Relaxed structures from a DFT study of an adlayer of CN on Ru(0001)

They can include metastable forms and reference structures, such as a clean host or a free molecule. Learned potentials proposed many of the starting structures, and made any amorphous part.

A slab (CNRu64), relaxed in rev-vdW-DF2 with the first 32 atoms held:
66
Lattice="10.8425 0 0 -5.4212 9.3898 0 0 0 22.5" pbc="T T F"
Ru 0 1.565 6
Ru 2.711 1.565 6
Ru 5.421 1.565 6
Ru 8.132 1.565 6
Ru -1.355 3.912 6
Ru 1.355 3.912 6
Ru 4.066 3.912 6
Ru 6.777 3.912 6
Ru -2.711 6.26 6
Ru 0 6.26 6
Ru 2.711 6.26 6
Ru 5.421 6.26 6
Ru -4.066 8.607 6
Ru -1.355 8.607 6
Ru 1.355 8.607 6
Ru 4.066 8.607 6
Ru 1.355 0.783 8.138
Ru 4.066 0.783 8.138
Ru 6.777 0.783 8.138
Ru 9.487 0.783 8.138
Ru 0 3.13 8.138
Ru 2.711 3.13 8.138
Ru 5.421 3.13 8.138
Ru 8.132 3.13 8.138
Ru -1.355 5.477 8.138
Ru 1.355 5.477 8.138
Ru 4.066 5.477 8.138
Ru 6.777 5.477 8.138
Ru -2.711 7.825 8.138
Ru 0 7.825 8.138
Ru 2.711 7.825 8.138
Ru 5.421 7.825 8.138
Ru -1.348 8.609 10.249
Ru 0.002 1.562 10.271
Ru 2.72 1.563 10.265
Ru 5.427 1.563 10.265
Ru 8.144 1.563 10.271
Ru -1.349 3.911 10.282
Ru 1.363 3.907 10.272
Ru 4.073 3.907 10.265
Ru 6.784 3.907 10.272
Ru -2.71 6.259 10.271
Ru 0.012 6.259 10.272
Ru 2.717 6.255 10.267
Ru 5.43 6.256 10.266
Ru -4.064 8.603 10.267
Ru 1.364 8.605 10.271
Ru 4.075 8.598 10.274
Ru 1.33 0.797 12.326
Ru 6.816 0.8 12.327
Ru 9.489 0.77 12.331
Ru 0.011 3.123 12.33
Ru 2.715 3.128 12.331
Ru 5.421 3.131 12.332
Ru 8.132 3.122 12.332
Ru -1.353 5.45 12.335
Ru 1.375 5.461 12.329
Ru 4.068 5.473 12.329
Ru 6.761 5.46 12.33
Ru 2.707 7.82 12.326
Ru 5.432 7.82 12.329
Ru 4.07 0.839 12.396
Ru -2.744 7.779 12.37
Ru 0.038 7.783 12.37
C -1.347 8.822 13.771
N -1.363 7.656 14.206

A slab (CNRu64), relaxed in rev-vdW-DF2 with the first 32 atoms held:
66
Lattice="10.8425 0 0 -5.4212 9.3898 0 0 0 22.5" pbc="T T F"
Ru 0 1.565 6
Ru 2.711 1.565 6
Ru 5.421 1.565 6
Ru 8.132 1.565 6
Ru -1.355 3.912 6
Ru 1.355 3.912 6
Ru 4.066 3.912 6
Ru 6.777 3.912 6
Ru -2.711 6.26 6
Ru 0 6.26 6
Ru 2.711 6.26 6
Ru 5.421 6.26 6
Ru -4.066 8.607 6
Ru -1.355 8.607 6
Ru 1.355 8.607 6
Ru 4.066 8.607 6
Ru 1.355 0.783 8.138
Ru 4.066 0.783 8.138
Ru 6.777 0.783 8.138
Ru 9.487 0.783 8.138
Ru 0 3.13 8.138
Ru 2.711 3.13 8.138
Ru 5.421 3.13 8.138
Ru 8.132 3.13 8.138
Ru -1.355 5.477 8.138
Ru 1.355 5.477 8.138
Ru 4.066 5.477 8.138
Ru 6.777 5.477 8.138
Ru -2.711 7.825 8.138
Ru 0 7.825 8.138
Ru 2.711 7.825 8.138
Ru 5.421 7.825 8.138
Ru 1.362 8.609 10.249
Ru 0.012 1.563 10.271
Ru 2.713 1.562 10.271
Ru 5.431 1.563 10.265
Ru 8.138 1.563 10.265
Ru -1.347 3.907 10.272
Ru 1.362 3.911 10.282
Ru 4.073 3.907 10.272
Ru 6.784 3.907 10.265
Ru -2.702 6.256 10.266
Ru 0.001 6.259 10.272
Ru 2.723 6.259 10.273
Ru 5.428 6.255 10.267
Ru -4.057 8.598 10.274
Ru -1.353 8.603 10.267
Ru 4.075 8.605 10.271
Ru 1.357 0.769 12.331
Ru 4.04 0.797 12.326
Ru 9.526 0.8 12.327
Ru 0 3.123 12.332
Ru 2.721 3.122 12.33
Ru 5.426 3.128 12.331
Ru 8.132 3.13 12.332
Ru 1.358 5.45 12.335
Ru -1.371 5.46 12.33
Ru 4.086 5.461 12.329
Ru 6.779 5.473 12.329
Ru -2.699 7.82 12.329
Ru 5.417 7.82 12.326
Ru 6.78 0.839 12.396
Ru -0.034 7.779 12.37
Ru 2.749 7.782 12.37
C 1.362 8.822 13.772
N 1.346 7.656 14.206

A slab (CNRu64), relaxed in rev-vdW-DF2 with the first 32 atoms held:
66
Lattice="10.8425 0 0 -5.4212 9.3898 0 0 0 22.5" pbc="T T F"
Ru 0 1.565 6
Ru 2.711 1.565 6
Ru 5.421 1.565 6
Ru 8.132 1.565 6
Ru -1.355 3.912 6
Ru 1.355 3.912 6
Ru 4.066 3.912 6
Ru 6.777 3.912 6
Ru -2.711 6.26 6
Ru 0 6.26 6
Ru 2.711 6.26 6
Ru 5.421 6.26 6
Ru -4.066 8.607 6
Ru -1.355 8.607 6
Ru 1.355 8.607 6
Ru 4.066 8.607 6
Ru 1.355 0.783 8.138
Ru 4.066 0.783 8.138
Ru 6.777 0.783 8.138
Ru 9.487 0.783 8.138
Ru 0 3.13 8.138
Ru 2.711 3.13 8.138
Ru 5.421 3.13 8.138
Ru 8.132 3.13 8.138
Ru -1.355 5.477 8.138
Ru 1.355 5.477 8.138
Ru 4.066 5.477 8.138
Ru 6.777 5.477 8.138
Ru -2.711 7.825 8.138
Ru 0 7.825 8.138
Ru 2.711 7.825 8.138
Ru 5.421 7.825 8.138
Ru 2.735 6.267 10.24
Ru 0.007 1.551 10.268
Ru 2.713 1.564 10.272
Ru 5.426 1.559 10.265
Ru 8.14 1.564 10.273
Ru -1.353 3.906 10.257
Ru 1.37 3.909 10.272
Ru 4.065 3.909 10.271
Ru 6.787 3.906 10.274
Ru -2.712 6.262 10.266
Ru 0.011 6.262 10.274
Ru 5.43 6.25 10.274
Ru -4.055 8.605 10.275
Ru -1.347 8.598 10.273
Ru 1.36 8.596 10.271
Ru 4.069 8.608 10.272
Ru 1.36 0.772 12.329
Ru 4.065 0.781 12.331
Ru 6.769 0.772 12.328
Ru 9.48 0.76 12.328
Ru 2.745 3.104 12.338
Ru 5.41 3.125 12.326
Ru 8.111 3.112 12.338
Ru 4.072 5.476 12.327
Ru 6.758 5.476 12.328
Ru -2.714 7.827 12.328
Ru 2.717 7.825 12.328
Ru 5.422 7.821 12.331
Ru 0 7.864 12.341
Ru -0.032 3.111 12.356
Ru -1.384 5.452 12.358
Ru 1.391 5.494 12.382
C 0.235 4.832 13.838
N -0.757 4.244 14.269

A slab (C2N2Ru64), relaxed in rev-vdW-DF2 with the first 32 atoms held:
68
Lattice="10.8425 0 0 -5.4212 9.3898 0 0 0 22.5" pbc="T T F"
Ru 0 1.565 6
Ru 2.711 1.565 6
Ru 5.421 1.565 6
Ru 8.132 1.565 6
Ru -1.355 3.912 6
Ru 1.355 3.912 6
Ru 4.066 3.912 6
Ru 6.777 3.912 6
Ru -2.711 6.26 6
Ru 0 6.26 6
Ru 2.711 6.26 6
Ru 5.421 6.26 6
Ru -4.066 8.607 6
Ru -1.355 8.607 6
Ru 1.355 8.607 6
Ru 4.066 8.607 6
Ru 1.355 0.783 8.138
Ru 4.066 0.783 8.138
Ru 6.777 0.783 8.138
Ru 9.487 0.783 8.138
Ru 0 3.13 8.138
Ru 2.711 3.13 8.138
Ru 5.421 3.13 8.138
Ru 8.132 3.13 8.138
Ru -1.355 5.477 8.138
Ru 1.355 5.477 8.138
Ru 4.066 5.477 8.138
Ru 6.777 5.477 8.138
Ru -2.711 7.825 8.138
Ru 0 7.825 8.138
Ru 2.711 7.825 8.138
Ru 5.421 7.825 8.138
Ru 0.007 1.563 10.26
Ru 2.72 1.562 10.271
Ru 5.416 1.564 10.274
Ru 8.144 1.565 10.268
Ru -1.346 3.908 10.264
Ru 1.364 3.903 10.277
Ru 4.066 3.909 10.281
Ru 6.784 3.912 10.253
Ru -2.703 6.258 10.26
Ru 0.01 6.257 10.271
Ru 2.705 6.259 10.274
Ru 5.433 6.26 10.268
Ru -4.056 8.603 10.264
Ru -1.347 8.598 10.277
Ru 1.356 8.604 10.281
Ru 4.074 8.607 10.253
Ru 1.389 0.794 12.324
Ru 4.048 0.755 12.33
Ru 6.749 0.77 12.325
Ru -0.012 3.126 12.325
Ru 2.714 3.117 12.329
Ru -1.321 5.489 12.324
Ru 1.338 5.45 12.33
Ru 4.038 5.465 12.325
Ru -2.723 7.821 12.324
Ru 0.004 7.812 12.329
Ru 9.504 0.813 12.384
Ru 5.389 3.079 12.37
Ru 8.163 3.092 12.367
Ru 6.793 5.508 12.384
Ru 2.678 7.774 12.369
Ru 5.453 7.787 12.367
C 6.778 4.126 13.782
C 4.067 8.821 13.782
N 6.773 2.954 14.201
N 4.061 7.649 14.201

A slab (C2N2Ru64), relaxed in rev-vdW-DF2 with the first 32 atoms held:
68
Lattice="10.8425 0 0 -5.4212 9.3898 0 0 0 22.5" pbc="T T F"
Ru 0 1.565 6
Ru 2.711 1.565 6
Ru 5.421 1.565 6
Ru 8.132 1.565 6
Ru -1.355 3.912 6
Ru 1.355 3.912 6
Ru 4.066 3.912 6
Ru 6.777 3.912 6
Ru -2.711 6.26 6
Ru 0 6.26 6
Ru 2.711 6.26 6
Ru 5.421 6.26 6
Ru -4.066 8.607 6
Ru -1.355 8.607 6
Ru 1.355 8.607 6
Ru 4.066 8.607 6
Ru 1.355 0.783 8.138
Ru 4.066 0.783 8.138
Ru 6.777 0.783 8.138
Ru 9.487 0.783 8.138
Ru 0 3.13 8.138
Ru 2.711 3.13 8.138
Ru 5.421 3.13 8.138
Ru 8.132 3.13 8.138
Ru -1.355 5.477 8.138
Ru 1.355 5.477 8.138
Ru 4.066 5.477 8.138
Ru 6.777 5.477 8.138
Ru -2.711 7.825 8.138
Ru 0 7.825 8.138
Ru 2.711 7.825 8.138
Ru 5.421 7.825 8.138
Ru -1.349 3.913 10.247
Ru 0.01 1.562 10.266
Ru 2.717 1.56 10.27
Ru 5.428 1.562 10.278
Ru 8.131 1.562 10.272
Ru 1.363 3.912 10.266
Ru 4.067 3.906 10.275
Ru 6.782 3.908 10.267
Ru -2.7 6.262 10.27
Ru 0.007 6.255 10.268
Ru 2.718 6.255 10.271
Ru 5.423 6.263 10.251
Ru -4.058 8.606 10.268
Ru -1.344 8.604 10.268
Ru 1.358 8.603 10.274
Ru 4.075 8.607 10.278
Ru 1.37 0.77 12.328
Ru 4.066 0.773 12.33
Ru 6.768 0.761 12.328
Ru 9.492 0.758 12.332
Ru 2.687 3.112 12.323
Ru 5.428 3.097 12.328
Ru 1.395 5.491 12.325
Ru 6.77 5.457 12.344
Ru -2.673 7.846 12.326
Ru 0.002 7.816 12.331
Ru 2.68 7.832 12.323
Ru 0.034 3.091 12.369
Ru 8.11 3.08 12.356
Ru 4.036 5.425 12.374
Ru -1.353 5.527 12.384
Ru 5.428 7.878 12.395
C -1.347 4.133 13.776
C 5.411 6.488 13.788
N -1.382 2.967 14.207
N 5.419 5.322 14.219

A slab (C2N2Ru64), relaxed in rev-vdW-DF2 with the first 32 atoms held:
68
Lattice="10.8425 0 0 -5.4212 9.3898 0 0 0 22.5" pbc="T T F"
Ru 0 1.565 6
Ru 2.711 1.565 6
Ru 5.421 1.565 6
Ru 8.132 1.565 6
Ru -1.355 3.912 6
Ru 1.355 3.912 6
Ru 4.066 3.912 6
Ru 6.777 3.912 6
Ru -2.711 6.26 6
Ru 0 6.26 6
Ru 2.711 6.26 6
Ru 5.421 6.26 6
Ru -4.066 8.607 6
Ru -1.355 8.607 6
Ru 1.355 8.607 6
Ru 4.066 8.607 6
Ru 1.355 0.783 8.138
Ru 4.066 0.783 8.138
Ru 6.777 0.783 8.138
Ru 9.487 0.783 8.138
Ru 0 3.13 8.138
Ru 2.711 3.13 8.138
Ru 5.421 3.13 8.138
Ru 8.132 3.13 8.138
Ru -1.355 5.477 8.138
Ru 1.355 5.477 8.138
Ru 4.066 5.477 8.138
Ru 6.777 5.477 8.138
Ru -2.711 7.825 8.138
Ru 0 7.825 8.138
Ru 2.711 7.825 8.138
Ru 5.421 7.825 8.138
Ru 4.072 8.608 10.247
Ru 0.008 1.563 10.265
Ru 2.72 1.559 10.268
Ru 5.418 1.559 10.251
Ru 8.142 1.559 10.266
Ru -1.35 3.906 10.277
Ru 1.36 3.91 10.273
Ru 4.072 3.913 10.282
Ru 6.779 3.911 10.273
Ru -2.704 6.255 10.271
Ru 0.008 6.25 10.269
Ru 2.713 6.259 10.275
Ru 5.431 6.258 10.268
Ru -4.057 8.607 10.265
Ru -1.351 8.596 10.269
Ru 1.357 8.598 10.273
Ru 1.39 0.796 12.326
Ru 6.786 0.8 12.349
Ru 0.007 3.126 12.33
Ru 2.68 3.138 12.324
Ru 8.16 3.142 12.332
Ru -1.35 5.478 12.33
Ru 1.347 5.462 12.329
Ru 4.071 5.453 12.33
Ru 6.796 5.482 12.325
Ru -2.721 7.82 12.326
Ru 0.005 7.778 12.324
Ru 4.013 0.74 12.394
Ru 9.502 0.831 12.38
Ru 5.451 3.164 12.372
Ru 2.684 7.784 12.361
Ru 5.455 7.785 12.369
C 5.2 1.442 13.796
C 4.079 8.834 13.778
N 6.209 2.021 14.23
N 4.053 7.67 14.213

A slab (C2N2Ru64), relaxed in rev-vdW-DF2 with the first 32 atoms held:
68
Lattice="10.8425 0 0 -5.4212 9.3898 0 0 0 22.5" pbc="T T F"
Ru 0 1.565 6
Ru 2.711 1.565 6
Ru 5.421 1.565 6
Ru 8.132 1.565 6
Ru -1.355 3.912 6
Ru 1.355 3.912 6
Ru 4.066 3.912 6
Ru 6.777 3.912 6
Ru -2.711 6.26 6
Ru 0 6.26 6
Ru 2.711 6.26 6
Ru 5.421 6.26 6
Ru -4.066 8.607 6
Ru -1.355 8.607 6
Ru 1.355 8.607 6
Ru 4.066 8.607 6
Ru 1.355 0.783 8.138
Ru 4.066 0.783 8.138
Ru 6.777 0.783 8.138
Ru 9.487 0.783 8.138
Ru 0 3.13 8.138
Ru 2.711 3.13 8.138
Ru 5.421 3.13 8.138
Ru 8.132 3.13 8.138
Ru -1.355 5.477 8.138
Ru 1.355 5.477 8.138
Ru 4.066 5.477 8.138
Ru 6.777 5.477 8.138
Ru -2.711 7.825 8.138
Ru 0 7.825 8.138
Ru 2.711 7.825 8.138
Ru 5.421 7.825 8.138
Ru 0.009 1.563 10.28
Ru 2.73 1.569 10.274
Ru 5.424 1.566 10.271
Ru 8.144 1.567 10.268
Ru -1.349 3.903 10.268
Ru 1.361 3.908 10.276
Ru 4.071 3.913 10.28
Ru 6.781 3.909 10.277
Ru -2.709 6.249 10.265
Ru 0.008 6.256 10.263
Ru 2.708 6.259 10.267
Ru 5.433 6.258 10.268
Ru -4.058 8.598 10.273
Ru -1.342 8.596 10.252
Ru 1.356 8.605 10.267
Ru 4.073 8.61 10.254
Ru 1.372 0.812 12.326
Ru 6.782 0.822 12.32
Ru -0.001 3.139 12.332
Ru 2.708 3.147 12.329
Ru 5.424 3.121 12.326
Ru 8.133 3.129 12.33
Ru -1.356 5.438 12.324
Ru 1.339 5.463 12.328
Ru 4.064 5.453 12.329
Ru 6.792 5.471 12.325
Ru 4.053 0.831 12.366
Ru 9.486 0.841 12.395
Ru -2.753 7.808 12.354
Ru 0.048 7.793 12.393
Ru 2.684 7.782 12.364
Ru 5.434 7.78 12.362
C -1.178 8.498 13.763
C 4.071 8.823 13.773
N 4.059 7.656 14.207
N -2.184 9.083 14.205

A slab (C4N4Ru64), relaxed in rev-vdW-DF2 with the first 32 atoms held:
72
Lattice="10.8425 0 0 -5.4212 9.3898 0 0 0 22.5" pbc="T T F"
Ru 0 1.565 6
Ru 2.711 1.565 6
Ru 5.421 1.565 6
Ru 8.132 1.565 6
Ru -1.355 3.912 6
Ru 1.355 3.912 6
Ru 4.066 3.912 6
Ru 6.777 3.912 6
Ru -2.711 6.26 6
Ru 0 6.26 6
Ru 2.711 6.26 6
Ru 5.421 6.26 6
Ru -4.066 8.607 6
Ru -1.355 8.607 6
Ru 1.355 8.607 6
Ru 4.066 8.607 6
Ru 1.355 0.783 8.138
Ru 4.066 0.783 8.138
Ru 6.777 0.783 8.138
Ru 9.487 0.783 8.138
Ru 0 3.13 8.138
Ru 2.711 3.13 8.138
Ru 5.421 3.13 8.138
Ru 8.132 3.13 8.138
Ru -1.355 5.477 8.138
Ru 1.355 5.477 8.138
Ru 4.066 5.477 8.138
Ru 6.777 5.477 8.138
Ru -2.711 7.825 8.138
Ru 0 7.825 8.138
Ru 2.711 7.825 8.138
Ru 5.421 7.825 8.138
Ru 0.005 1.554 10.278
Ru 2.726 1.566 10.27
Ru 5.415 1.569 10.27
Ru 8.144 1.569 10.27
Ru -1.351 3.896 10.27
Ru 1.366 3.902 10.261
Ru 4.063 3.915 10.278
Ru 6.781 3.915 10.262
Ru -2.705 6.249 10.278
Ru 0.015 6.261 10.27
Ru 2.704 6.264 10.27
Ru 5.433 6.264 10.27
Ru -4.061 8.591 10.27
Ru -1.345 8.597 10.261
Ru 1.352 8.61 10.278
Ru 4.071 8.61 10.262
Ru 1.363 0.769 12.313
Ru 6.773 0.792 12.314
Ru -0.043 3.118 12.349
Ru -1.347 5.464 12.313
Ru 4.063 5.487 12.314
Ru -2.753 7.813 12.349
Ru 4.034 0.802 12.354
Ru 9.49 0.806 12.383
Ru 2.74 3.117 12.385
Ru 5.39 3.093 12.351
Ru 8.141 3.087 12.358
Ru 1.324 5.497 12.354
Ru 6.78 5.501 12.383
Ru 0.029 7.812 12.385
Ru 2.68 7.788 12.351
Ru 5.43 7.782 12.358
C 1.524 3.8 13.784
C 6.77 4.112 13.785
C -1.187 8.494 13.784
C 4.059 8.806 13.785
N 6.781 2.938 14.2
N 0.524 4.404 14.21
N 4.071 7.633 14.2
N -2.187 9.098 14.21

A slab (C4N4Ru64), relaxed in rev-vdW-DF2 with the first 32 atoms held:
72
Lattice="10.8425 0 0 -5.4212 9.3898 0 0 0 22.5" pbc="T T F"
Ru 0 1.565 6
Ru 2.711 1.565 6
Ru 5.421 1.565 6
Ru 8.132 1.565 6
Ru -1.355 3.912 6
Ru 1.355 3.912 6
Ru 4.066 3.912 6
Ru 6.777 3.912 6
Ru -2.711 6.26 6
Ru 0 6.26 6
Ru 2.711 6.26 6
Ru 5.421 6.26 6
Ru -4.066 8.607 6
Ru -1.355 8.607 6
Ru 1.355 8.607 6
Ru 4.066 8.607 6
Ru 1.355 0.783 8.138
Ru 4.066 0.783 8.138
Ru 6.777 0.783 8.138
Ru 9.487 0.783 8.138
Ru 0 3.13 8.138
Ru 2.711 3.13 8.138
Ru 5.421 3.13 8.138
Ru 8.132 3.13 8.138
Ru -1.355 5.477 8.138
Ru 1.355 5.477 8.138
Ru 4.066 5.477 8.138
Ru 6.777 5.477 8.138
Ru -2.711 7.825 8.138
Ru 0 7.825 8.138
Ru 2.711 7.825 8.138
Ru 5.421 7.825 8.138
Ru 0.002 1.563 10.269
Ru 2.72 1.559 10.267
Ru 5.424 1.567 10.252
Ru 8.141 1.571 10.278
Ru -1.346 3.906 10.266
Ru 1.358 3.915 10.252
Ru 4.075 3.918 10.278
Ru 6.779 3.91 10.269
Ru -2.708 6.262 10.252
Ru 0.009 6.265 10.278
Ru 2.712 6.258 10.269
Ru 5.431 6.253 10.266
Ru -4.057 8.613 10.279
Ru -1.354 8.605 10.269
Ru 1.365 8.601 10.266
Ru 4.069 8.609 10.252
Ru 1.393 0.77 12.321
Ru 6.77 0.761 12.34
Ru 2.704 3.108 12.34
Ru 8.17 3.118 12.32
Ru -1.362 5.455 12.339
Ru 4.104 5.465 12.32
Ru 0.038 7.812 12.32
Ru 5.414 7.803 12.339
Ru 4.06 0.737 12.354
Ru 9.483 0.805 12.377
Ru -0.006 3.085 12.354
Ru 5.417 3.153 12.377
Ru 6.771 5.432 12.354
Ru 1.351 5.501 12.378
Ru -2.715 7.849 12.378
Ru 2.705 7.779 12.354
C 5.419 1.791 13.806
C 1.353 4.138 13.805
C -2.713 6.486 13.805
C 4.063 8.834 13.807
N 5.402 0.625 14.226
N 1.334 2.971 14.224
N -2.732 5.319 14.224
N 4.046 7.668 14.226

A slab (C4N4Ru64), relaxed in rev-vdW-DF2 with the first 32 atoms held:
72
Lattice="10.8425 0 0 -5.4212 9.3898 0 0 0 22.5" pbc="T T F"
Ru 0 1.565 6
Ru 2.711 1.565 6
Ru 5.421 1.565 6
Ru 8.132 1.565 6
Ru -1.355 3.912 6
Ru 1.355 3.912 6
Ru 4.066 3.912 6
Ru 6.777 3.912 6
Ru -2.711 6.26 6
Ru 0 6.26 6
Ru 2.711 6.26 6
Ru 5.421 6.26 6
Ru -4.066 8.607 6
Ru -1.355 8.607 6
Ru 1.355 8.607 6
Ru 4.066 8.607 6
Ru 1.355 0.783 8.138
Ru 4.066 0.783 8.138
Ru 6.777 0.783 8.138
Ru 9.487 0.783 8.138
Ru 0 3.13 8.138
Ru 2.711 3.13 8.138
Ru 5.421 3.13 8.138
Ru 8.132 3.13 8.138
Ru -1.355 5.477 8.138
Ru 1.355 5.477 8.138
Ru 4.066 5.477 8.138
Ru 6.777 5.477 8.138
Ru -2.711 7.825 8.138
Ru 0 7.825 8.138
Ru 2.711 7.825 8.138
Ru 5.421 7.825 8.138
Ru 0.003 1.563 10.274
Ru 2.726 1.56 10.253
Ru 5.421 1.558 10.265
Ru 8.14 1.565 10.268
Ru -1.351 3.905 10.277
Ru 1.37 3.91 10.275
Ru 4.066 3.918 10.284
Ru 6.785 3.918 10.253
Ru -2.709 6.261 10.269
Ru 0.01 6.263 10.253
Ru 2.71 6.256 10.27
Ru 5.431 6.26 10.273
Ru -4.064 8.596 10.274
Ru -1.348 8.601 10.265
Ru 1.352 8.613 10.278
Ru 4.075 8.61 10.254
Ru 1.358 0.792 12.337
Ru 6.749 0.774 12.323
Ru -0.02 3.114 12.324
Ru 5.439 3.112 12.341
Ru -1.344 5.465 12.339
Ru 4.036 5.468 12.321
Ru -2.743 7.802 12.32
Ru 2.724 7.804 12.337
Ru 4.102 0.75 12.377
Ru 9.488 0.806 12.371
Ru 2.7 3.134 12.35
Ru 8.134 3.09 12.355
Ru 1.361 5.448 12.353
Ru 6.793 5.514 12.378
Ru 5.437 7.79 12.364
Ru 0.003 7.861 12.383
C 2.929 1.44 13.809
C 6.788 4.158 13.809
C 0.012 6.491 13.808
C 4.074 8.842 13.806
N 1.933 2.029 14.246
N 6.797 2.993 14.23
N 0.031 5.326 14.228
N 4.066 7.676 14.226

A slab (C4N4Ru64), relaxed in rev-vdW-DF2 with the first 32 atoms held:
72
Lattice="10.8425 0 0 -5.4212 9.3898 0 0 0 22.5" pbc="T T F"
Ru 0 1.565 6
Ru 2.711 1.565 6
Ru 5.421 1.565 6
Ru 8.132 1.565 6
Ru -1.355 3.912 6
Ru 1.355 3.912 6
Ru 4.066 3.912 6
Ru 6.777 3.912 6
Ru -2.711 6.26 6
Ru 0 6.26 6
Ru 2.711 6.26 6
Ru 5.421 6.26 6
Ru -4.066 8.607 6
Ru -1.355 8.607 6
Ru 1.355 8.607 6
Ru 4.066 8.607 6
Ru 1.355 0.783 8.138
Ru 4.066 0.783 8.138
Ru 6.777 0.783 8.138
Ru 9.487 0.783 8.138
Ru 0 3.13 8.138
Ru 2.711 3.13 8.138
Ru 5.421 3.13 8.138
Ru 8.132 3.13 8.138
Ru -1.355 5.477 8.138
Ru 1.355 5.477 8.138
Ru 4.066 5.477 8.138
Ru 6.777 5.477 8.138
Ru -2.711 7.825 8.138
Ru 0 7.825 8.138
Ru 2.711 7.825 8.138
Ru 5.421 7.825 8.138
Ru -0.003 1.564 10.268
Ru 2.724 1.565 10.268
Ru 5.418 1.564 10.268
Ru 8.145 1.565 10.268
Ru -1.353 3.91 10.279
Ru 1.362 3.91 10.261
Ru 4.068 3.91 10.279
Ru 6.784 3.91 10.261
Ru -2.714 6.259 10.268
Ru 0.013 6.26 10.268
Ru 2.707 6.259 10.268
Ru 5.435 6.26 10.268
Ru -4.064 8.605 10.279
Ru -1.348 8.605 10.261
Ru 1.357 8.605 10.279
Ru 4.073 8.605 10.261
Ru 1.358 0.784 12.313
Ru 6.779 0.784 12.313
Ru -1.353 5.479 12.313
Ru 4.068 5.479 12.313
Ru 4.067 0.782 12.382
Ru 9.488 0.782 12.381
Ru -0.022 3.085 12.353
Ru 2.74 3.082 12.358
Ru 5.399 3.085 12.352
Ru 8.162 3.082 12.358
Ru 1.356 5.477 12.381
Ru 6.778 5.477 12.381
Ru -2.733 7.78 12.353
Ru 0.03 7.777 12.358
Ru 2.688 7.78 12.352
Ru 5.451 7.777 12.358
C 1.36 4.101 13.795
C 6.78 4.1 13.795
C -1.351 8.795 13.795
C 4.07 8.795 13.795
N 1.359 2.93 14.209
N 6.778 2.93 14.209
N -1.353 7.625 14.209
N 4.068 7.625 14.209

A slab (C5N5Ru64), relaxed in rev-vdW-DF2 with the first 32 atoms held:
74
Lattice="10.8425 0 0 -5.4212 9.3898 0 0 0 22.5" pbc="T T F"
Ru 0 1.565 6
Ru 2.711 1.565 6
Ru 5.421 1.565 6
Ru 8.132 1.565 6
Ru -1.355 3.912 6
Ru 1.355 3.912 6
Ru 4.066 3.912 6
Ru 6.777 3.912 6
Ru -2.711 6.26 6
Ru 0 6.26 6
Ru 2.711 6.26 6
Ru 5.421 6.26 6
Ru -4.066 8.607 6
Ru -1.355 8.607 6
Ru 1.355 8.607 6
Ru 4.066 8.607 6
Ru 1.355 0.783 8.138
Ru 4.066 0.783 8.138
Ru 6.777 0.783 8.138
Ru 9.487 0.783 8.138
Ru 0 3.13 8.138
Ru 2.711 3.13 8.138
Ru 5.421 3.13 8.138
Ru 8.132 3.13 8.138
Ru -1.355 5.477 8.138
Ru 1.355 5.477 8.138
Ru 4.066 5.477 8.138
Ru 6.777 5.477 8.138
Ru -2.711 7.825 8.138
Ru 0 7.825 8.138
Ru 2.711 7.825 8.138
Ru 5.421 7.825 8.138
Ru -2.709 6.252 10.226
Ru 0.006 1.574 10.262
Ru 2.722 1.556 10.275
Ru 5.436 1.563 10.273
Ru 8.134 1.565 10.275
Ru -1.355 3.927 10.289
Ru 1.358 3.909 10.263
Ru 4.076 3.913 10.251
Ru 6.792 3.902 10.278
Ru -0.013 6.239 10.288
Ru 2.727 6.261 10.266
Ru 5.42 6.26 10.265
Ru -4.057 8.609 10.268
Ru -1.348 8.594 10.281
Ru 1.371 8.6 10.252
Ru 4.073 8.598 10.272
Ru 1.362 0.752 12.336
Ru 4.053 0.762 12.316
Ru 6.779 0.794 12.348
Ru 9.498 0.763 12.337
Ru 2.734 3.1 12.325
Ru 8.086 3.09 12.333
Ru 1.378 5.45 12.335
Ru 6.765 5.465 12.32
Ru -2.726 7.846 12.325
Ru 5.411 7.807 12.334
Ru 0.007 7.862 12.337
Ru 0.011 3.112 12.368
Ru 5.439 3.107 12.356
Ru 4.072 5.503 12.36
Ru 2.746 7.801 12.367
Ru -1.329 5.44 12.576
C 0.018 1.744 13.817
C 4.086 4.147 13.805
C -2.698 6.22 13.758
C 1.591 8.507 13.811
C 0.004 5.255 14.018
N 0.032 0.585 14.242
N 4.042 2.987 14.231
N -3.637 6.869 14.241
N 0.575 9.055 14.25
N 0.993 5.284 14.696
